Relaxed surfaces of PtMg5V12O36 (P-1)

Miller indices refer to the conventional cell with roughly a = 9.9 Å, b = 10.4 Å, c = 7.6 Å, alpha = 118.1°, beta = 117.6°, gamma = 70.3°. A slab's termination, or an adsorbate's site, needn't be the most stable one. Unless it was free, the lattice is the bulk crystal's, which may come from another functional.

A (02-1) slab (15 Mg, 108 O, 3 Pt and 36 V atoms), relaxed in r2SCAN with the first 58 atoms held:
162
Lattice="9.9194 0 0 -3.5766 13.3766 0 0 0 28.6115" pbc="T T F"
O 3.073 6.033 11.865
O 7.893 6.044 11.975
O -1.414 11.135 12.142
O 3.558 11.118 12.162
O 2.473 3.276 12.507
O 7.394 3.317 12.515
O 2.3 8.677 12.558
V 3.854 7.255 12.665
O 5.474 1.173 12.844
V 3.987 2.666 12.817
Mg 1.424 4.974 12.801
Pt 6.383 4.974 12.801
V -1.14 7.282 12.785
O 7.292 8.775 12.758
V 8.913 2.693 12.938
O 0.547 1.271 13.045
O 5.372 6.63 13.088
O 0.374 6.671 13.096
O 5.632 12.206 13.441
O 0.685 12.19 13.461
O 4.873 3.903 13.628
O -0.226 3.914 13.738
O -0.058 9.247 13.914
O 5.027 9.336 14.076
V 5.089 0.035 14.245
V 1.504 8.729 14.226
V 0.107 0.015 14.291
O 8.465 1.526 14.265
O 3.608 1.567 14.261
O 3.055 7.279 14.322
Mg -0.941 11.048 14.278
Mg 4 11.087 14.271
O -1.93 7.221 14.415
V 6.534 8.762 14.443
O -1.969 12.776 14.612
O 3.016 12.828 14.606
O 2.287 10.04 14.809
O 1.891 4.927 14.963
O -2.58 9.995 15.224
O 6.943 4.882 15.379
O 1.28 2.146 15.575
O 6.214 2.094 15.582
V 2.696 6.16 15.745
O 1.241 7.701 15.773
O 4.342 0.019 15.922
V 2.78 1.53 15.896
V 7.718 1.51 15.943
Mg 5.23 3.835 15.917
Mg 0.252 3.874 15.909
O 6.176 7.642 15.866
O 5.623 13.355 15.927
V 7.726 6.192 15.962
O 4.204 5.586 16.112
O -0.631 5.675 16.274
O -0.463 11.007 16.45
O 4.357 11.018 16.56
O 3.599 2.715 16.747
O 8.546 2.732 16.726
O 6.48 0.787 7.497
O 1.676 1.29 7.46
O -2.234 11.804 7.466
O 4.747 9.376 7.734
O 2.512 11.476 7.716
Pt 0.175 0.06 7.776
O 6.213 3.499 7.848
O -0.045 9.667 7.966
O 8.953 1.699 8.058
V 7.264 2.065 8.12
V 3.999 10.916 8.18
O 1.181 3.886 8.314
O 5.077 12.21 8.323
V 2.463 2.423 8.414
V -1.073 11.013 8.421
Mg 1.433 13.207 8.447
O 4.058 1.771 8.512
O -1.103 7.207 8.81
O 3.856 7.066 8.914
O 3.596 4.188 9.082
O -0.162 12.215 9.179
V 4.749 8.361 9.338
V 5.175 3.599 9.4
O 8.659 4.429 9.443
V -0.19 8.406 9.415
O 6.272 7.789 9.636
O 1.298 7.727 9.657
O -1.73 9.993 9.668
O 6.726 2.169 9.808
V 0.224 3.807 9.793
Mg 2.494 5.918 9.789
O 3.733 10.142 9.764
O 1.711 2.139 9.931
Mg 7.498 6.095 9.858
O 5.893 4.911 10.061
O 1.888 13.235 10.457
O 0.986 4.98 10.752
O -3.096 13.205 10.76
O 1.279 10.474 10.905
O 4.787 2.686 11.147
O 6.131 10.498 11.12
V 6.244 1.125 11.226
O -0.865 8.35 11.239
O 4.186 8.367 11.231
O -0.215 2.622 11.258
V 2.779 9.909 11.325
Mg 0.229 12.198 11.316
V 1.285 1.101 11.39
V -2.284 9.918 11.411
Mg 5.195 12.209 11.464
O 7.748 0.553 11.612
O 2.84 0.578 11.716
O -1.057 8.318 17.034
O 3.843 8.317 17.016
O 2.423 0.321 17.242
V 0.328 12.224 17.249
V 0.446 7.689 17.347
V 5.207 12.277 17.332
V 5.355 7.689 17.441
Pt 2.845 9.958 17.366
O 7.45 0.426 17.451
O 1.933 6.167 17.462
Mg -2.126 9.996 17.466
O 1.851 11.608 17.621
O 6.923 6.246 17.667
O 6.725 11.707 17.677
O 5.645 3.824 18.012
O 0.655 3.923 18.031
O 1.363 8.897 18.224
O 6.107 8.889 18.299
O 0.196 1.101 18.577
Mg 9.044 2.795 18.716
O 4.762 6.494 18.665
Mg 4.109 2.672 18.782
O -0.017 6.685 18.78
V 1.662 0.446 18.984
V 1.477 5.042 18.986
V 6.42 4.984 18.953
O 4.389 12.07 18.969
O -0.299 12.227 18.972
O 5.365 1.034 19.115
O 2.924 4.31 19.284
O 7.892 4.36 19.298
V 6.889 0.431 19.396
O 2.591 1.638 19.597
O -1.815 9.939 19.565
O 7.8 1.699 19.825
Mg 1.829 8.535 20.227
V 4.337 6.421 20.34
O 2.659 6.735 20.323
V -1.197 11.396 20.27
V -0.559 6.6 20.442
Mg 6.613 8.858 20.367
O 2.951 10.082 20.419
O -2.353 12.728 20.374
O 5.434 4.984 20.501
O 0.447 5.056 20.513
O 7.725 6.973 20.502
V 4.104 11.275 20.549
O 5.061 7.723 21.01
O 3.349 12.814 20.999
O 5.529 10.587 21.062
O 0.231 7.856 21.157
O -0.4 11.101 21.612

A (20-1) slab (15 Mg, 108 O, 3 Pt and 36 V atoms), relaxed in r2SCAN with the first 62 atoms held:
162
Lattice="10.3952 0 0 3.85 13.2787 0 0 0 29.2047" pbc="T T F"
O 1.872 5.405 11.79
O 5.353 5.412 11.762
O 7.31 12.002 11.762
O 10.794 12.002 11.79
O 5.299 2.775 13.036
O 8.78 2.782 13.008
O 3.708 9.463 13.008
O 7.193 9.463 13.035
O 1.855 3.008 13.11
O 10.698 9.395 13.058
V 8.718 5.364 13.349
V 1.838 5.496 13.449
V 5.335 5.499 13.413
V 7.315 12.135 13.41
V 10.8 12.147 13.438
V 3.872 12.2 13.428
O 8.537 6.969 13.599
O 3.475 0.487 13.773
O 6.962 0.501 13.775
O 10.458 0.545 13.752
O 6.997 4.843 13.777
O 3.602 5.077 13.836
O 10.51 5.086 13.829
O 5.419 7.125 13.794
O 5.578 11.652 13.763
O 9.055 11.662 13.801
O 12.545 11.708 13.849
O 12.242 7.17 13.861
Mg 5.229 1.49 14.617
Mg 8.727 1.547 14.602
Mg 1.831 1.604 14.588
Mg 3.769 8.219 14.622
Mg 7.141 8.154 14.583
Pt 10.652 8.186 14.602
O 9.063 9.202 15.343
O 3.585 2.607 15.432
O 10.493 2.593 15.429
O 1.855 4.71 15.404
O 5.331 4.721 15.441
O 8.76 4.665 15.356
O 5.491 9.248 15.41
O 7.308 11.296 15.369
O 10.794 11.287 15.375
O 3.913 11.53 15.428
O 6.997 2.549 15.452
O 12.768 9.404 15.606
V 3.595 4.238 15.794
V 7.037 4.173 15.776
V 10.505 4.225 15.767
V 5.575 10.874 15.792
V 9.071 10.876 15.756
V 12.587 11.009 15.855
O 5.205 0.086 16.094
O 10.606 6.978 16.147
O 1.76 0.319 16.169
O 8.675 0.312 16.197
O 3.717 6.909 16.169
O 7.201 6.91 16.197
O 3.6 4.371 17.443
O 10.51 4.371 17.415
O 5.556 10.961 17.443
O 9.037 10.968 17.415
O 10.579 4.036 7.349
O 3.7 4.077 7.327
O 7.095 3.898 7.4
O 8.873 10.511 7.353
O 12.369 10.433 7.454
O 5.503 10.855 7.493
V 3.679 4.243 8.887
V 10.578 4.213 8.908
V 8.867 10.674 8.912
V 7.11 4.09 8.957
V 12.305 10.782 8.988
V 5.469 10.808 9.06
O 12.016 12.427 9.165
O 7.099 5.786 9.296
O 3.709 5.929 9.252
O 10.539 5.901 9.266
O 8.852 12.371 9.274
O 5.353 3.596 9.389
O 8.869 3.603 9.371
O 1.951 3.808 9.354
O 7.173 10.062 9.373
O 10.559 10.108 9.389
O 3.744 10.367 9.448
O 5.746 12.454 9.636
Mg 1.949 6.592 10.186
Mg 5.42 6.627 10.21
Mg 10.477 13.089 10.161
Mg 3.561 0.058 10.288
Mg 8.811 6.52 10.25
Pt 0.509 0.119 10.688
O 2.044 1.475 10.727
O 5.184 1.132 10.906
O 7.1 2.984 10.905
O 3.703 7.798 10.912
O 12.341 9.8 10.909
O 10.622 3.428 11.006
O 7.175 7.711 10.965
O 10.591 7.71 10.987
O 5.465 9.836 11.022
O 9.31 1.219 11.054
O 3.672 3.436 11.074
O 8.902 9.838 11.059
V 8.903 2.821 11.347
V 10.623 9.334 11.346
V 3.706 9.425 11.343
V 5.337 2.762 11.366
V 1.931 3.065 11.411
V 7.186 9.345 11.376
O 8.756 5.147 11.688
O 3.613 11.889 11.743
O 7.297 4.483 17.462
O 12.549 11.226 17.517
V 5.128 0.029 17.794
V 1.723 0.332 17.839
V 3.723 7.027 17.829
V 8.552 0.272 17.858
V 7.204 6.948 17.862
V 10.682 7.039 17.859
O 2.007 6.535 18.146
O 7.238 12.937 18.131
O 8.145 1.874 18.151
O 5.444 6.536 18.182
O 3.734 8.662 18.239
O 10.713 8.663 18.218
O 10.682 12.945 18.198
O 10.355 0.11 18.3
O 1.876 1.962 18.299
O 8.963 6.573 18.296
O 7.206 8.575 18.293
O 5.015 1.619 18.478
Pt 6.551 2.975 18.516
Mg 3.498 3.036 18.917
Mg 10.828 3.283 19.043
Mg 5.49 9.746 18.994
Mg 8.961 9.781 19.019
Mg 12.494 9.853 18.954
O 5.164 3.919 19.569
O 7.166 6.006 19.757
O 3.736 6.311 19.831
O 10.746 6.264 19.816
O 5.556 12.776 19.816
O 12.436 12.77 19.834
O 2.058 4.001 19.931
O 10.766 10.471 19.939
O 3.81 10.587 19.909
O 8.959 12.565 19.851
O 9.289 3.945 20.039
O 7.2 10.443 19.952
V 5.44 5.565 20.145
V 9 5.591 20.217
V 3.799 12.283 20.248
V 2.042 5.699 20.292
V 7.23 12.129 20.318
V 10.727 12.159 20.297
O 5.406 5.517 21.712
O 8.936 5.94 21.751
O 3.815 12.475 21.805
O 2.037 5.862 21.852
O 7.209 12.295 21.878
O 10.726 12.337 21.856

A (02-1) slab (15 Mg, 108 O, 3 Pt and 36 V atoms), relaxed in r2SCAN with the first 54 atoms held:
162
Lattice="9.9194 0 0 -3.5766 13.3766 0 0 0 28.5751" pbc="T T F"
O 4.492 0.047 12.125
O 0.519 8.31 12.28
O -0.21 5.522 12.483
O 4.776 5.575 12.477
V 6.192 9.588 12.646
O 4.737 11.13 12.674
O 2.776 3.407 12.828
O 7.837 3.448 12.824
V 1.295 4.939 12.844
V 6.276 4.959 12.798
Mg -1.194 7.264 12.818
Mg 3.748 7.303 12.811
O -0.248 11.071 12.767
V 1.303 9.621 12.863
O -2.22 9.015 13.013
O 2.864 9.104 13.175
O 6.609 1.059 13.351
O 1.51 1.071 13.461
O 7.094 6.144 13.648
O 2.122 6.161 13.628
O 5.836 3.703 14.044
O -2.566 11.72 14.001
O 2.433 11.679 13.993
V 7.39 2.281 14.151
O 0.909 3.801 14.245
Pt 0 0 14.288
Mg 4.96 0 14.288
V 2.396 2.308 14.272
O 5.434 9.575 14.331
V 3.947 11.069 14.303
V -1.047 11.096 14.424
O 0.507 9.674 14.531
O 3.91 1.698 14.582
O 8.909 1.656 14.574
O -0.752 7.233 14.927
O 4.221 7.216 14.947
O 4.833 12.306 15.114
O -0.267 12.317 15.224
O 3.478 4.273 15.4
O 8.563 4.362 15.562
V 5.04 3.755 15.712
V 5.048 8.438 15.731
O 3.567 9.969 15.747
O 6.591 2.306 15.808
Mg 2.595 6.074 15.764
Mg 7.537 6.113 15.757
V 0.067 8.418 15.777
O -1.494 9.929 15.751
O 1.606 2.247 15.901
V 0.151 3.788 15.929
O 1.567 7.802 16.098
O 6.552 7.854 16.092
O 5.823 5.066 16.295
O 1.851 13.33 16.45
O 6.087 13.271 6.727
O 3.639 0.514 7.504
O 8.606 3.026 7.629
O 3.861 3.39 7.553
O 1.169 3.996 7.953
O -1.447 5.87 8.021
O 2.384 11.915 8.008
Mg 2.364 2.202 8.211
V -0.451 4.335 8.152
O 3.567 6.166 8.172
O -2.052 11.664 8.203
V -3.251 12.972 8.173
V 4.566 4.677 8.278
O 6.235 4.363 8.36
V 1.287 13.235 8.401
Mg 6.978 2.563 8.608
O 6.395 9.367 8.811
O 0.911 1.038 8.938
O 1.348 9.51 8.954
O 5.711 1.17 9.109
O 1.126 6.755 9.325
O 5.587 12.105 9.289
O 6.133 6.814 9.382
V -2.611 10.528 9.488
V 2.271 10.761 9.548
V 7.571 6.047 9.603
Pt -0.03 8.3 9.636
O 0.653 12.248 9.68
V 2.613 6.138 9.768
O 3.777 10.081 9.825
O -0.783 4.451 9.872
O 4.056 4.587 9.939
Mg 4.948 8.402 9.882
O -1.139 9.861 9.969
O 2.775 2.21 10.321
O 7.732 2.193 10.449
O -1.422 7.175 10.528
O 3.342 7.33 10.666
O 3.361 12.59 10.77
Mg 1.107 1.059 11.023
V 4.951 12.095 11.027
O 2.073 4.953 11.141
O 7.095 4.963 11.109
O -1.458 12.717 11.087
Mg 6.127 1.026 11.227
V 3.563 3.372 11.227
V 8.622 3.386 11.234
O 6.472 10.676 11.162
O 1.523 10.669 11.292
V 0.071 12.183 11.406
O 5.075 2.779 11.525
O 9.306 0.038 11.582
O 0.181 2.757 11.598
O 5.388 8.323 11.916
O 0.955 5.053 16.659
O 6.162 10.62 16.977
O -2.963 13.339 16.993
O 1.268 10.597 17.05
V 6.272 1.194 17.169
O 4.82 2.708 17.283
V -2.279 9.991 17.341
V 2.78 10.005 17.348
Mg 0.216 12.35 17.348
O -0.129 2.7 17.413
O 4.27 8.423 17.434
O 7.801 0.659 17.488
V 1.392 1.282 17.548
O -0.752 8.414 17.466
Mg 5.236 12.317 17.552
O 2.982 0.787 17.805
O 3 6.046 17.909
O 7.764 6.202 18.047
O -1.39 11.184 18.126
O 3.567 11.167 18.254
O 7.481 3.515 18.606
O 2.287 8.79 18.636
Mg 1.395 4.975 18.693
O 7.125 8.926 18.703
O 2.565 3.295 18.75
V 3.73 7.239 18.807
O 5.69 1.129 18.895
Pt 6.373 5.076 18.939
V 4.071 2.615 19.027
V -1.229 7.329 18.972
V 8.954 2.848 19.087
O 0.21 6.563 19.194
O 0.756 1.271 19.286
O 5.217 6.622 19.25
O 0.632 12.207 19.466
O 4.995 3.867 19.621
O 5.431 12.339 19.637
O -0.052 4.01 19.764
Mg -0.635 10.813 19.967
V 5.056 0.141 20.174
O 0.108 9.014 20.215
V 1.777 8.7 20.298
V 9.594 0.405 20.402
O 8.395 1.713 20.373
O 2.775 7.21 20.403
V 6.794 9.041 20.423
Mg 3.979 11.174 20.364
O 3.959 1.461 20.567
O 7.79 7.506 20.555
O 5.174 9.381 20.623
O -2.264 10.35 20.946
O 2.481 9.987 21.022
O 2.704 12.863 21.071
O 0.256 0.106 21.848

A (10-1) slab (15 Mg, 108 O, 3 Pt and 36 V atoms), relaxed in r2SCAN with the first 62 atoms held:
162
Lattice="10.3952 0 0 0.2571 9.2973 0 0 0 32.6968" pbc="T T F"
O 3.602 6.196 12.441
O 10.51 6.201 12.431
O 5.299 3.79 12.828
O 8.78 3.782 12.8
O 1.855 4.03 12.783
O 3.717 8.916 13.627
O 10.606 8.965 13.575
O 7.201 8.929 13.651
O 1.855 6.617 13.996
O 5.331 6.643 14.024
O 8.76 6.554 13.975
O 0.062 2.166 14.516
V 10.505 6.362 14.545
O 3.475 2.125 14.561
O 6.962 2.138 14.557
V 7.037 6.32 14.578
V 3.595 6.386 14.563
Mg 1.831 3.494 14.75
Mg 5.229 3.408 14.829
Mg 8.727 3.451 14.789
V 3.465 0.517 15.015
V 6.95 0.541 15.034
V 0.022 0.583 15
O 3.585 4.778 15.017
O 10.493 4.765 15.021
O 6.997 4.737 15.062
O 1.728 0.259 15.555
O 5.205 0.286 15.583
O 8.695 0.349 15.603
O 10.51 7.271 15.927
O 7.106 7.235 16.004
O 3.6 7.284 15.951
O 5.205 2.872 16.796
O 1.76 3.113 16.751
O 8.675 3.12 16.779
O 3.458 0.707 17.137
O 6.944 0.702 17.147
O 0.063 0.941 17.078
O 4.944 5.355 17.63
V 1.725 0.536 17.71
V 5.221 0.521 17.677
V 8.737 0.684 17.702
O 1.826 5.585 17.728
O 8.649 5.657 17.766
Mg 3.548 6.865 17.935
Pt 7.059 6.903 17.936
Mg 10.571 6.941 17.938
O 5.47 8.149 18.107
O 1.898 8.22 18.145
V 5.125 3.824 18.171
V 1.742 3.972 18.163
V 8.64 3.987 18.196
O 9.175 8.45 18.243
O 6.918 3.806 18.726
O 10.404 3.801 18.736
O 3.404 3.567 18.794
O 1.706 1.395 19.122
O 5.187 1.388 19.094
O 8.657 1.636 19.077
O 3.608 6.535 19.946
O 10.519 6.521 19.922
O 7.013 6.571 19.869
O 0.139 1.91 7.539
O 3.546 1.887 7.525
O 7.052 1.91 7.479
O 2.032 9.065 7.553
O 5.514 9.078 7.552
O 8.989 9.081 7.56
O 3.61 4.593 8.052
O 7.07 4.576 8.115
O 10.52 4.584 8.124
V 3.744 8.933 8.135
V 7.215 8.935 8.141
V 0.283 8.918 8.159
O 0.291 7.205 8.333
O 3.763 7.2 8.256
O 7.235 7.206 8.313
Mg 1.992 5.927 8.481
Mg 5.45 5.934 8.476
Mg 8.872 5.877 8.554
V 0.138 2.997 8.74
V 3.606 3.018 8.694
V 7.059 2.974 8.702
O 1.885 2.844 9.347
O 5.33 2.768 9.294
O 8.79 2.758 9.324
O 0.031 0.207 9.718
O 3.476 0.157 9.68
O 6.95 0.231 9.66
O 1.872 5.598 10.443
O 5.347 5.568 10.429
O 8.81 5.316 10.474
O 7.055 3.119 10.845
O 3.653 3.362 10.783
O 0.136 3.092 10.859
V 5.318 2.938 11.403
V 8.81 2.898 11.383
V 1.937 3.072 11.402
O 8.531 7.753 11.359
O 5.438 7.988 11.486
O 1.85 8.065 11.517
Pt 10.641 9.272 11.649
Mg 3.525 0.034 11.675
Mg 7.148 9.268 11.655
O 8.783 1.224 11.807
O 5.238 1.32 11.826
O 2.134 1.542 11.939
V 8.716 6.218 11.88
V 1.838 6.391 11.904
V 5.338 6.373 11.879
O 6.996 5.944 12.497
O 5.184 4.21 20.25
O 8.658 4.22 20.285
O 1.747 4.284 20.389
V 6.914 3.966 20.822
O 7.096 9.067 20.822
O 10.554 9.061 20.833
V 3.48 3.973 20.894
V 10.4 3.985 20.875
O 3.572 9.02 20.905
Mg 8.629 1.12 21.022
Mg 1.667 1.071 21.122
Mg 5.118 1.062 21.075
O 10.391 2.364 21.248
O 3.461 2.368 21.317
O 6.871 2.368 21.279
V 7.056 7.484 21.3
V 10.509 7.462 21.291
V 3.596 7.414 21.352
O 8.778 7.183 21.83
O 1.843 7.148 21.895
O 5.329 7.199 21.914
O 6.949 4.85 22.229
O 10.314 4.747 22.337
O 3.666 4.848 22.345
O 5.02 0.558 22.995
O 8.559 0.901 23.02
O 1.567 0.919 23.141
O 7.086 7.69 23.337
O 10.493 7.65 23.327
O 3.562 7.423 23.466
V 1.813 7.244 23.943
Pt 2.893 4.059 24.025
V 5.364 7.414 24.008
V 8.786 7.454 23.973
O 4.406 2.803 24.17
Mg 7.193 4.692 24.181
Mg 10.27 4.341 24.322
O 8.544 3.201 24.447
O 1.587 5.579 24.403
V 4.949 1.205 24.511
V 8.479 1.448 24.562
O 8.801 5.86 24.596
O 5.665 5.93 24.674
V 1.526 1.208 24.756
O 1.414 3.016 24.933
O 6.65 1.414 25.034
O 1.693 8.284 25.194
O 5.303 8.543 25.222
O 8.694 8.515 25.192
O 3.137 1.008 25.306
O 10.069 1.186 25.263

A (21-1) slab (15 Mg, 108 O, 3 Pt and 36 V atoms), relaxed in r2SCAN with the first 82 atoms held:
162
Lattice="9.5722 0 0 5.244 13.1306 0 0 0 33.0806" pbc="T T F"
O 3.857 2.783 12.444
O 11.29 9.36 12.454
O 3.736 0.093 12.964
O 11.107 6.696 13.06
O 5.894 0.951 13.515
V 7.322 12.731 13.54
O 6.369 3.713 13.616
V 9.452 6.058 13.599
O 3.693 7.554 13.611
O 4.205 10.485 13.697
O 1.393 1.028 14.023
Mg 2.47 2.973 14.074
O 3.572 4.865 14.131
Mg 9.916 9.53 14.094
O 10.956 11.418 14.121
O 8.758 7.524 14.182
O 8.24 1.9 14.455
O 6.108 8.448 14.499
O 6.553 11.475 14.643
V 10.326 12.88 14.635
O 8.622 4.864 14.679
V 2.878 6.288 14.663
V 6.979 4.078 15.131
O 10.783 5.706 15.196
V 4.89 10.86 15.155
O 8.628 12.496 15.179
O 3.832 2.102 15.316
O 11.288 8.643 15.295
Mg 9.593 1.082 15.708
O 6.111 5.362 15.651
Pt 7.429 7.648 15.708
O 13.758 12.282 15.665
O 10.672 3.014 15.75
O 8.747 9.933 15.765
O 5.783 0.063 16.099
O 3.57 6.652 16.12
O 6.23 2.799 16.236
O 4.076 9.589 16.219
V 9.968 4.436 16.26
V 7.879 11.217 16.284
O 6.236 10.431 16.736
V 4.532 2.416 16.78
O 8.305 3.82 16.773
V 11.98 9.007 16.752
O 8.75 6.847 16.917
O 1.375 0.265 16.96
O 6.1 7.771 17.233
O 3.903 3.877 17.295
Mg 4.942 5.765 17.321
O 11.286 10.43 17.285
Mg 12.388 12.323 17.341
O 8.222 1.136 17.392
O 10.653 4.81 17.718
O 11.165 7.741 17.804
V 5.406 9.237 17.816
O 8.489 11.583 17.8
O 3.72 1.213 17.9
V 7.536 2.564 17.876
V 2.065 0.575 18.439
V 9.507 7.248 18.38
O 3.751 8.599 18.355
O 5.878 2.071 18.451
O 6.39 5.002 18.537
O 13.798 11.36 18.456
Mg 2.529 4.047 18.934
O 8.822 8.676 18.863
Mg 9.899 10.62 18.914
O 1.371 2.041 19.022
O 3.568 5.935 18.961
O 11.001 12.512 18.971
O 8.293 2.965 19.339
O 6.096 9.548 19.295
V 5.063 0.805 19.503
O 8.739 5.992 19.483
V 12.511 7.397 19.475
O 6.479 12.511 19.519
O 3.395 0.223 20.036
V 7.076 5.377 19.995
O 10.813 7.013 20.019
V 4.836 11.726 19.972
O 10.932 4.45 20.605
O 8.529 10.661 20.59
O 7.069 11.07 7.338
O 12.077 9.364 8.743
O 5.191 9.559 8.831
V 6.488 10.826 8.777
O 6.783 2.696 8.896
O 5.69 12.256 9.306
V 13.268 9.578 9.739
O 7.747 10.444 10.011
O 8.52 4.309 10.215
O 3.958 0.994 10.449
V 7.084 3.171 10.359
O 1.351 3.002 10.549
O 10.609 7.565 10.599
O 12.893 11.152 10.603
O 5.97 4.455 10.801
O 7.851 7.838 10.817
Mg 7.296 5.966 10.886
O 3.647 8.186 10.915
Pt 4.915 12.258 11.076
O 6.33 1.787 11.417
V 9.8 3.646 11.438
V 7.6 9.372 11.368
V 11.648 7.867 11.747
O 8.579 2.334 11.772
V 4.561 1.355 11.857
O 5.89 9.24 11.936
O 6.578 12.527 12.053
O 8.704 5.701 12.205
Mg 4.942 4.498 12.522
O 5.863 6.511 12.51
Mg 12.264 11.074 12.561
O 8.535 9.875 12.662
O 13.356 12.904 12.672
O 10.57 4.02 12.942
V 7.589 1.383 12.98
V 5.321 7.992 13.057
O 3.95 3.304 20.111
O 11.121 9.776 20.27
Mg 7.441 8.782 20.417
O 6.406 6.825 20.522
O 13.56 13.001 20.535
Pt 9.637 2.193 20.624
O 6.413 3.991 20.941
O 3.603 7.798 20.941
O 5.7 1.231 20.973
V 10.05 5.726 21.106
O 13.64 10.429 21.09
V 7.819 12.097 21.068
V 4.771 3.684 21.478
V 12.025 10.189 21.581
O 8.383 5.08 21.705
O 6.203 11.506 21.785
O 1.364 1.562 22.033
O 4.239 5.201 22.028
Mg 5.093 7.143 22.023
Mg 7.127 0.482 22.075
O 8.302 2.107 22.143
O 6.462 8.716 22.218
O 11.523 11.734 22.162
O 3.954 2.457 22.541
O 10.668 6.282 22.542
O 8.532 12.526 22.501
V 7.767 3.671 22.751
O 11.741 9.213 23.041
V 6.183 10.195 23.053
V 2.363 2.238 23.263
O 6.041 3.319 23.259
Mg 2.742 5.613 23.302
Mg 10.128 12.196 23.432
O 2.04 3.795 23.718
O 3.957 7.169 23.761
O 5.96 0.6 23.889
O 7.448 10.468 23.98
O 8.518 3.897 24.118
O 4.733 9.968 24.07
V 12.996 8.754 24.228
V 5.046 2.03 24.273
O 3.267 1.406 24.551
O 5.402 2.537 25.719
O 12.34 8.741 25.665
